Relaxed structures from a DFT study of C on O's site next to C on O's site in In2O3 (Ia-3)

They can include metastable forms and reference structures, such as a clean host or a free molecule. Learned potentials proposed many of the starting structures, and made any amorphous part.

A periodic cell (C2In64O94, charge +2), relaxed in r2SCAN:
160
Lattice="-10.1569 0 10.1569 -10.1569 0 -10.1569 0 -10.1569 -10.1569" pbc="T T T"
O -8.948 -9.054 -16.825
O -11.724 -8.958 -16.355
In -10.157 -7.618 -15.601
In -7.612 -9.823 -15.262
O -13.681 -8.963 -14.133
O -9.045 -8.576 -14.043
O -11.27 -6.66 -14.043
O -6.259 -9.058 -13.695
In -12.757 -7.611 -12.746
In -7.558 -7.624 -12.746
In -10.525 -5.041 -12.735
O -11.397 -9.1 -11.69
O -8.917 -6.135 -11.691
O -8.552 -8.964 -11.362
O -14.135 -8.599 -11.369
O -3.973 -8.593 -11.358
O -6.179 -6.636 -11.369
O -11.762 -6.272 -11.362
O -11.281 -3.523 -11.351
In -10.157 -7.618 -10.884
In -12.786 -9.866 -10.207
In -2.54 -9.819 -10.152
In -7.528 -5.369 -10.207
In -12.706 -4.737 -10.166
In -15.226 -7.6 -9.82
In -5.089 -7.636 -9.82
In -10.168 -2.562 -9.812
O -16.753 -8.972 -9.043
O -6.672 -8.955 -9.035
O -13.643 -6.28 -9.034
O -3.562 -6.263 -9.043
O -8.641 -4.06 -9.002
O -14.122 -3.512 -8.963
O -11.722 -1.205 -9.042
O -1.123 -8.592 -8.948
C -10.699 -7.934 -8.697
C -9.614 -7.301 -8.698
O -13.936 -9.024 -8.598
O -3.894 -9.04 -8.594
O -16.42 -6.195 -8.594
O -6.379 -6.212 -8.599
O -11.373 -3.965 -8.578
O -8.958 -1.186 -8.582
In -17.764 -7.615 -7.623
In -2.551 -7.621 -7.623
In -14.899 -5.059 -7.62
In -4.752 -5.079 -7.626
In -7.605 -2.562 -7.617
In -12.711 -2.529 -7.618
In -10.498 -0.014 -7.62
In -7.572 -7.668 -7.535
In -12.742 -7.567 -7.535
In -9.896 -4.997 -7.483
O -1.209 -6.182 -6.668
O -6.287 -3.983 -6.656
O -16.437 -3.966 -6.649
O -14.034 -1.112 -6.649
O -8.922 -9.085 -6.536
O -11.393 -6.15 -6.536
O -16.334 -8.594 -6.293
O -6.163 -8.611 -6.261
O -14.152 -6.624 -6.261
O -3.98 -6.642 -6.293
O -11.271 -1.579 -6.273
O -11.705 -8.968 -6.231
O -18.747 -6.278 -6.197
O -8.61 -6.268 -6.231
O -13.672 -3.874 -6.186
O -3.522 -3.87 -6.207
O -9.03 -3.484 -6.25
O -6.636 -1.209 -6.208
In -10.157 -7.618 -5.362
In -15.236 -2.539 -5.424
In -5.079 -2.539 -5.424
In -2.546 -5.414 -5.105
In -17.777 -4.736 -5.09
In -7.616 -4.735 -5.062
In -12.695 -0.342 -5.09
In -7.59 -9.843 -5.02
In -12.725 -5.393 -5.02
In -15.226 -7.633 -4.738
In -5.088 -7.602 -4.737
In -10.162 -2.53 -4.717
O -13.645 -8.952 -3.967
O -16.791 -6.272 -3.976
O -6.67 -6.284 -3.967
O -1.585 -3.875 -3.976
O -8.573 -1.204 -3.976
O -11.717 -3.872 -3.941
O -16.356 -3.507 -3.885
O -6.194 -3.51 -3.888
O -14.116 -1.571 -3.885
O -3.964 -1.568 -3.887
O -9.045 -8.59 -3.834
O -11.27 -6.646 -3.834
O -6.277 -9.028 -3.497
O -14.038 -6.208 -3.497
O -3.898 -6.177 -3.538
O -19.112 -3.976 -3.505
O -8.961 -3.96 -3.5
O -11.36 -1.102 -3.505
In -15.558 -5.062 -2.569
In -14.913 -0.017 -2.569
In -9.79 -0.038 -2.578
In -12.69 -7.617 -2.513
In -7.625 -7.618 -2.513
In -10.493 -5.073 -2.508
In -5.432 -5.073 -2.541
In -17.775 -2.53 -2.548
In -12.697 -2.548 -2.548
In -7.607 -2.542 -2.539
In -2.55 -2.537 -2.539
In -4.726 -0.006 -2.541
O -14.035 -3.967 -1.572
O -3.883 -3.968 -1.574
O -16.436 -1.112 -1.572
O -6.275 -1.11 -1.574
O -11.357 -9.041 -1.55
O -8.957 -6.195 -1.549
O -6.185 -6.643 -1.201
O -11.276 -3.483 -1.181
O -19.195 -1.596 -1.18
O -9.033 -1.555 -1.193
O -8.588 -8.969 -1.081
O -11.727 -6.266 -1.081
O -6.649 -3.877 -1.115
O -16.788 -3.85 -1.132
O -13.684 -1.228 -1.132
O -3.508 -1.202 -1.115
In -15.236 -2.539 -0.351
In -10.157 -7.618 -0.323
In -5.079 -2.539 -0.347
In -7.618 -5.416 0.005
In -12.7 -4.725 0.009
In -17.771 -0.354 0.009
In -7.608 -0.342 -0.009
In -10.147 -2.516 0.345
O -8.593 -3.874 1.116
O -9.035 -6.644 1.21
O -14.118 -3.49 1.196
O -16.354 -1.588 1.196
O -6.194 -1.567 1.194
O -11.674 -1.018 1.154
O -11.357 -3.892 1.575
O -8.943 -1.113 1.579
In -9.817 -5.064 2.537
In -12.71 -2.517 2.54
In -7.604 -2.549 2.539
In -15.562 0 2.531
In -5.416 -0.019 2.537
In -10.419 -0.081 2.674
O -14.028 -1.096 3.501
O -9.043 -3.499 3.884
O -11.285 -1.595 3.907
O -6.643 -1.204 3.97
In -12.699 -0.344 5.094
In -10.153 -2.548 5.44
O -8.598 -1.206 6.216
O -11.354 -1.119 6.657
In -9.821 -0.005 7.649
